Relaxed point defects in Ti3Se (Cmcm)

Each is one defect in a periodic cell, named by the atoms that it adds and removes. Nearby atoms may have rearranged, and its site needn't be the most stable one. Unless it was free, the lattice is the bulk crystal's, which may come from another functional.

One interstitial O atom (OSe16Ti48), relaxed in r2SCAN with the lattice free:
65
Lattice="-6.808 -0.0019 -7.9979 6.808 9.5772 0.0022 13.616 19.1505 -15.9913" pbc="T T T"
Se 13.599 26.497 -21.994
Ti 11.907 24.442 -21.91
Ti 10.197 22.645 -20.325
Ti 15.293 27.426 -20.303
Ti 8.485 20.442 -19.662
Ti 13.63 25.235 -19.648
Se 5.099 16.573 -17.981
Ti 6.8 18.623 -17.98
Ti 10.201 18.649 -17.993
Se 10.191 21.385 -17.992
Ti 11.907 23.417 -18
Se 15.322 26.161 -17.965
Ti 6.805 15.649 -16.302
Ti 8.501 20.43 -16.312
Ti 11.907 20.474 -16.317
Ti 17.104 25.255 -16.339
Ti 3.392 13.066 -15.67
Ti 8.504 17.862 -15.658
Ti 11.907 17.894 -15.674
Ti 13.613 22.643 -15.668
Se 5.099 12.142 -13.991
Ti 5.099 14.875 -13.97
Ti 8.525 14.864 -14.033
Se 6.814 16.908 -13.978
Se 10.215 16.922 -13.998
Ti 10.205 19.669 -13.99
Ti 13.608 19.669 -13.99
Se 15.322 21.709 -14.003
Ti 3.375 13.057 -12.322
Ti 6.822 13.057 -12.322
Ti 8.52 17.851 -12.308
Ti 11.907 17.852 -12.305
Ti 1.712 10.867 -11.667
Ti 5.099 10.865 -11.669
Ti 10.183 15.66 -11.652
Ti 6.808 15.647 -11.645
Ti 5.099 13.851 -10.06
Se -1.709 7.099 -10.044
Ti 3.397 9.048 -9.985
Ti -0.004 9.074 -9.998
Se 3.407 11.795 -9.976
Se 6.791 11.795 -9.976
Se 8.491 16.586 -9.969
Ti 8.48 13.854 -9.942
Ti -0.099 6.102 -8.346
Ti 5.099 10.823 -8.3
Ti 1.696 10.855 -8.317
Ti 10.2 15.651 -8.305
O -1.709 4.782 -7.99
Ti 5.099 8.243 -7.658
Ti 1.693 8.287 -7.662
Ti -3.32 3.463 -7.635
Ti 6.709 13.04 -7.633
Ti 1.672 5.288 -6.037
Se 3.383 7.332 -5.983
Ti 3.393 10.068 -5.981
Ti 6.804 10.068 -5.981
Se 8.491 12.133 -6.007
Se -1.709 2.465 -5.937
Ti 0 3.495 -4.334
Ti 5.099 8.272 -4.345
Ti -1.709 1.295 -3.638
Ti 3.389 6.072 -3.649
Se 0.006 2.234 -2
Ti 1.717 4.278 -1.946
